Relaxed structures: P3121 AlAsO4(01-12) on R-3c Al2O3(01-12)

1 cell of AlAsO4(01-12) on 3 of Al2O3(01-12), with [2-1-10] along [01-1-1]; the film is strained by +3.1% and +0.9% in the plane and −0.8% along its normal. The learned potential PET-MAD placed the film on the substrate, for up to three pairs of terminations. DFT then relaxed up to 6 Å on each side of the interface, with the rest of the substrate held and the rest of the film rigid, and the same atoms of each slab alone.

The strained slab of P3121 AlAsO4(01-12) alone (18 Al, 18 As and 72 O atoms), relaxed in r2SCAN+rVV10:
108
Lattice="0 5.1145 0 -14.2472 0 0 0 0 33.6" pbc="T T F"
O -4.467 0.394 7.128
O -12.135 1.452 7.397
O -2.309 3.868 7.919
O -9.406 1.195 7.999
O -13.705 4.257 8.291
As -3.673 4.793 8.327
As -13.276 0.747 8.456
O -0.429 1.647 8.473
O -7.574 4.346 8.511
Al -10.925 1.728 8.7
Al -0.91 3.322 8.747
As -8.083 0.767 8.918
O -6.76 1.772 8.88
Al -6.343 3.396 9.287
O -4.681 3.71 9.256
O -3.142 0.704 9.607
O -12.126 0.852 9.761
O -10.509 3.087 9.753
O -8.636 0.735 10.514
O -1.217 3.394 10.48
Al -3.632 0.763 11.245
O -6.668 3.849 11.182
O -14.05 1.21 11.386
As -10.802 3.122 11.43
O -5.089 1.765 11.545
As -0.984 2.332 11.748
O -12.148 4.05 11.752
Al -8.14 4.799 11.797
O -4.028 4.339 12.029
Al -12.537 0.626 12.067
O -11.057 1.605 12.072
O -2.386 1.519 12.191
As -5.3 3.293 12.173
O -9.405 3.688 12.188
O -7.7 0.739 13.107
O -0.567 3.272 13.053
O -12.948 0.694 13.816
O -5.794 3.282 13.772
As -8.129 0.682 14.738
O -4.079 1.242 14.651
Al -1.039 3.262 14.743
O -11.289 3.885 14.669
O -9.51 1.595 14.989
O -2.486 4.234 14.991
Al -5.434 2.256 15.134
As -12.584 4.844 15.135
O -8.472 4.233 15.238
O -1.389 1.631 15.262
As -2.757 0.686 15.52
Al -9.889 3.231 15.498
O -6.829 1.301 15.614
O -13.888 3.877 15.601
O -12.178 0.714 16.434
O -5.064 3.296 16.488
O -3.158 0.725 17.154
O -10.312 3.252 17.198
O -1.443 3.799 18.032
Al -12.65 0.705 18.124
O -8.653 1.327 18.05
As -5.493 3.239 18.119
O -14.098 1.677 18.372
O -6.874 4.152 18.371
As -9.948 2.287 18.516
Al -2.798 4.814 18.515
O -5.836 1.675 18.619
O -13 4.188 18.643
Al -7.253 0.673 18.879
As -0.121 3.243 18.901
O -11.253 1.32 18.982
O -4.194 3.858 18.995
O -9.543 3.272 19.815
O -2.429 0.739 19.87
O -0.522 3.282 20.535
O -7.676 0.694 20.579
O -13.055 1.242 21.413
O -6.018 3.885 21.431
As -2.858 0.682 21.5
Al -10.014 3.262 21.505
O -11.488 4.228 21.561
O -4.147 1.715 21.665
O -10.35 1.565 21.888
Al -0.099 2.275 21.873
As -7.303 4.867 21.891
O -3.159 4.265 22.079
As -11.694 0.637 22.207
Al -4.65 3.269 22.342
O -8.575 3.867 22.295
O -1.511 1.235 22.505
O -6.975 0.815 23.14
O -13.897 3.337 23.162
O -12.016 0.584 23.88
O -10.44 3.431 23.918
O -5.085 3.265 24
Al -1.883 0.851 24.416
O -3.537 1.175 24.458
As -0.17 3.347 24.769
O -1.501 4.337 24.85
Al -7.348 0.808 24.867
Al -11.595 4.349 24.951
O -0.639 1.799 25.182
As -9.252 3.355 25.184
O -7.851 4.258 25.157
O -8.798 1.753 25.33
As -4.587 2.273 25.313
O -5.953 1.351 25.701
O -13.101 3.814 25.676
O -10.379 4.083 26.258
O -3.861 3.026 26.535
